Relaxed structures: Ibam Ba2ZnAs2(010) on P63/mmc InGaO3(10-12)

2 cells of Ba2ZnAs2(010) on 2 of InGaO3(10-12), with [001] along [1-210]; the film is strained by +1.5% and −3.1% in the plane and +0.9% along its normal. The learned potential PET-MAD placed the film on the substrate, for up to three pairs of terminations. DFT then relaxed up to 6 Å on each side of the interface, with the rest of the substrate held and the rest of the film rigid, and the same atoms of each slab alone.

The interface (32 As, 32 Ba, 28 Ga, 28 In, 84 O and 16 Zn atoms), relaxed in r2SCAN+rVV10:
220
Lattice="6.643 0 0 0 13.3323 0 0 0 57.6" pbc="T T F"
O 1.644 6.358 6.605
O 4.965 6.358 6.605
O 1.664 2.352 6.891
O 4.986 2.352 6.891
O 3.318 10.963 7.377
O 6.639 10.963 7.377
Ga 0.003 2.117 7.551
Ga 3.325 2.117 7.551
In 3.307 5.934 7.649
In 6.628 5.934 7.649
In 1.659 12.188 8.03
In 4.98 12.188 8.03
O -0.001 0.28 8.204
O 3.321 0.28 8.204
Ga 0 9.484 8.497
Ga 3.322 9.484 8.497
O 3.319 7.758 9.071
O 6.641 7.758 9.071
O 0.001 3.117 9.191
O 3.323 3.117 9.191
O 1.665 5.364 9.169
O 4.987 5.364 9.169
O 1.662 10.02 9.254
O 4.983 10.02 9.254
Ga 1.662 3.62 9.991
Ga 4.984 3.62 9.991
O 1.662 12.451 10.179
O 4.983 12.451 10.179
In 1.659 7.049 10.441
In 4.981 7.049 10.441
In 0.001 0.505 10.472
In 3.322 0.505 10.472
O 1.663 1.823 10.881
O 4.984 1.823 10.881
Ga 1.661 10.677 11.033
Ga 4.983 10.677 11.033
O 1.661 8.874 11.727
O 4.982 8.874 11.727
O 1.66 4.423 11.769
O 4.982 4.423 11.769
O 0 6.609 11.763
O 3.321 6.609 11.763
O 0.001 11.049 11.826
O 3.322 11.049 11.826
Ga 0 4.827 12.636
Ga 3.322 4.827 12.636
O 0 0.339 12.657
O 3.322 0.339 12.657
In 1.661 1.701 13.069
In 4.982 1.701 13.069
In 0 8.367 13.069
In 3.322 8.367 13.069
O 0 3.063 13.48
O 3.322 3.063 13.48
Ga 0 11.907 13.501
Ga 3.322 11.907 13.501
O 0 10.143 14.345
O 3.322 10.143 14.345
O 0 5.655 14.366
O 3.322 5.655 14.366
O 1.661 7.832 14.387
O 4.982 7.832 14.387
O 1.661 12.321 14.366
O 4.982 12.321 14.366
Ga 1.661 6.069 15.231
Ga 4.982 6.069 15.231
O 1.661 1.58 15.252
O 4.982 1.58 15.252
In 0 2.942 15.664
In 3.322 2.942 15.664
In 1.661 9.608 15.664
In 4.982 9.608 15.664
O 1.661 4.305 16.075
O 4.982 4.305 16.075
Ga 1.661 13.148 16.096
Ga 4.982 13.148 16.096
O 1.661 11.385 16.94
O 4.982 11.385 16.94
O 0 0.23 16.961
O 3.322 0.23 16.961
O 1.661 6.896 16.961
O 4.982 6.896 16.961
O 0 9.074 16.982
O 3.322 9.074 16.982
O 0 2.821 17.847
O 3.322 2.821 17.847
Ga 0 7.31 17.826
Ga 3.322 7.31 17.826
In 1.661 4.184 18.258
In 4.982 4.184 18.258
In 0 10.85 18.258
In 3.322 10.85 18.258
Ga 0 1.057 18.691
Ga 3.322 1.057 18.691
O 0 5.546 18.67
O 3.322 5.546 18.67
O 4.982 1.49 19.549
O 3.336 8.17 19.503
O 6.633 8.17 19.503
O 1.661 1.475 19.566
O 1.661 10.322 19.609
O 4.982 10.351 19.589
O 0.018 12.62 19.558
O 3.306 12.62 19.558
Ga 1.663 8.499 20.35
Ga 4.985 8.542 20.294
O 1.663 4.068 20.489
O 4.982 4.097 20.524
In 4.984 12.138 20.832
In 0.034 5.484 20.874
In 3.291 5.486 20.872
In 1.663 12.107 20.877
O 1.662 6.784 21.134
O 4.984 6.786 21.209
Ga 1.66 2.304 21.307
Ga 4.984 2.305 21.317
O 1.66 0.531 22.128
O 4.986 0.516 22.057
O 4.99 9.216 22.061
O 1.669 9.275 22.099
O 0.012 2.705 22.212
O 3.31 2.699 22.211
O 3.373 11.499 22.27
O 6.6 11.496 22.269
Ga 0.01 9.739 22.835
Ga 3.327 9.741 22.834
O 0.027 5.656 23.251
O 3.302 5.656 23.255
In 4.989 7.026 23.342
In 0.005 0.01 23.511
In 3.319 0.022 23.509
Ga 3.344 3.834 23.73
Ga 6.622 3.838 23.736
O 3.45 8.427 24.137
O 6.537 8.422 24.138
In 1.673 7.039 24.338
O 4.982 3.367 24.444
O 1.662 3.592 24.506
O 1.665 12.582 24.53
O 4.983 0.159 24.713
Ba 5.024 8.601 26.587
Ba 5.029 1.728 26.684
Ba 1.713 11.383 26.706
Ba 1.713 4.316 27.025
As 1.706 7.744 27.066
As 5.035 5.209 27.257
As 1.718 1.177 27.563
As 5.039 11.738 27.553
Zn 0.003 6.54 28.645
Zn 3.422 6.53 28.652
Zn 0.029 13.178 28.877
Zn 3.399 13.167 28.878
As 5.038 7.925 30.084
As 1.705 5.268 30.219
As 5.022 1.217 30.314
As 1.7 11.819 30.317
Ba 5.042 4.515 30.613
Ba 1.72 8.544 30.629
Ba 1.717 1.881 30.751
Ba 5.037 11.157 30.756
Ba 5.156 1.172 33.666
Ba 1.834 5.226 33.666
Ba 5.156 7.838 33.666
Ba 1.834 11.892 33.666
As 1.835 1.884 34.095
As 5.154 4.514 34.095
As 1.835 8.55 34.095
As 5.154 11.18 34.095
Zn 0.171 3.201 35.559
Zn 3.496 3.197 35.56
Zn 0.171 9.867 35.559
Zn 3.496 9.863 35.56
As 5.157 1.883 37.023
As 1.833 4.514 37.023
As 5.157 8.549 37.023
As 1.833 11.18 37.023
Ba 1.834 1.17 37.452
Ba 5.155 5.229 37.451
Ba 1.834 7.836 37.452
Ba 5.155 11.895 37.451
Ba 5.155 1.893 40.445
Ba 1.835 4.505 40.445
Ba 5.155 8.559 40.445
Ba 1.835 11.171 40.445
As 1.832 1.181 40.874
As 5.156 5.217 40.874
As 1.832 7.847 40.874
As 5.156 11.883 40.874
Zn 0.175 6.53 42.339
Zn 3.493 6.534 42.338
Zn 0.175 13.196 42.339
Zn 3.493 13.2 42.338
As 5.154 1.181 43.802
As 1.836 5.216 43.802
As 5.154 7.847 43.802
As 1.836 11.882 43.802
Ba 1.833 1.896 44.23
Ba 5.156 4.503 44.231
Ba 1.833 8.562 44.23
Ba 5.156 11.169 44.231
Ba 5.151 1.172 47.176
Ba 1.832 5.232 47.175
Ba 5.151 7.838 47.176
Ba 1.832 11.898 47.175
As 5.152 4.554 47.65
As 5.152 11.22 47.65
As 1.833 1.849 47.651
As 1.833 8.515 47.651
Zn 0.171 3.203 49.047
Zn 3.494 3.205 49.049
Zn 0.171 9.869 49.047
Zn 3.494 9.871 49.049
As 5.153 1.842 50.496
As 1.828 4.564 50.497
As 5.153 8.508 50.496
As 1.828 11.23 50.497
Ba 1.832 1.271 50.964
Ba 5.154 5.134 50.965
Ba 1.832 7.937 50.964
Ba 5.154 11.8 50.965

The strained slab of Ibam Ba2ZnAs2(010) alone (32 As, 32 Ba and 16 Zn atoms), relaxed in r2SCAN+rVV10:
80
Lattice="6.643 0 0 0 13.3323 0 0 0 38.4" pbc="T T F"
Ba 5.143 1.817 7.195
Ba 1.82 4.6 7.195
Ba 5.142 8.484 7.195
Ba 1.821 11.266 7.195
As 1.822 1.264 7.646
As 5.143 5.154 7.645
As 1.821 7.931 7.645
As 5.143 11.82 7.645
Zn 0.161 6.543 9.078
Zn 3.482 6.541 9.078
Zn 0.162 13.209 9.079
Zn 3.483 13.207 9.079
As 5.144 1.227 10.499
As 1.821 5.19 10.499
As 5.143 7.894 10.499
As 1.822 11.855 10.499
Ba 1.824 1.905 10.943
Ba 5.145 4.511 10.941
Ba 1.824 8.571 10.943
Ba 5.145 11.177 10.941
Ba 5.152 1.177 13.922
Ba 1.829 5.232 13.923
Ba 5.152 7.844 13.922
Ba 1.829 11.898 13.923
As 1.83 1.89 14.352
As 5.149 4.52 14.352
As 1.83 8.556 14.352
As 5.149 11.186 14.352
Zn 0.167 3.207 15.816
Zn 3.492 3.203 15.816
Zn 0.167 9.873 15.816
Zn 3.492 9.869 15.816
As 5.153 1.889 17.279
As 1.829 4.52 17.279
As 5.153 8.555 17.279
As 1.829 11.186 17.279
Ba 1.83 1.176 17.709
Ba 5.15 5.234 17.707
Ba 1.83 7.842 17.709
Ba 5.15 11.901 17.707
Ba 5.151 1.899 20.702
Ba 1.83 4.511 20.701
Ba 5.151 8.565 20.702
Ba 1.83 11.177 20.701
As 1.828 1.187 21.131
As 5.152 5.223 21.131
As 1.828 7.853 21.131
As 5.152 11.889 21.131
Zn 0.17 6.536 22.595
Zn 3.489 6.54 22.595
Zn 0.17 13.202 22.595
Zn 3.489 13.206 22.595
As 5.15 1.187 24.058
As 1.831 5.222 24.058
As 5.15 7.853 24.058
As 1.831 11.888 24.058
Ba 1.829 1.901 24.486
Ba 5.151 4.509 24.488
Ba 1.829 8.568 24.486
Ba 5.151 11.175 24.488
Ba 5.147 1.178 27.432
Ba 1.827 5.238 27.432
Ba 5.147 7.844 27.432
Ba 1.827 11.904 27.432
As 1.829 1.854 27.907
As 5.148 4.559 27.906
As 1.829 8.521 27.907
As 5.148 11.225 27.906
Zn 0.166 3.209 29.304
Zn 3.489 3.211 29.306
Zn 0.166 9.875 29.304
Zn 3.489 9.877 29.306
As 5.148 1.848 30.753
As 1.824 4.569 30.753
As 5.148 8.514 30.753
As 1.824 11.236 30.753
Ba 1.828 1.276 31.22
Ba 5.149 5.14 31.222
Ba 1.828 7.943 31.22
Ba 5.149 11.806 31.222
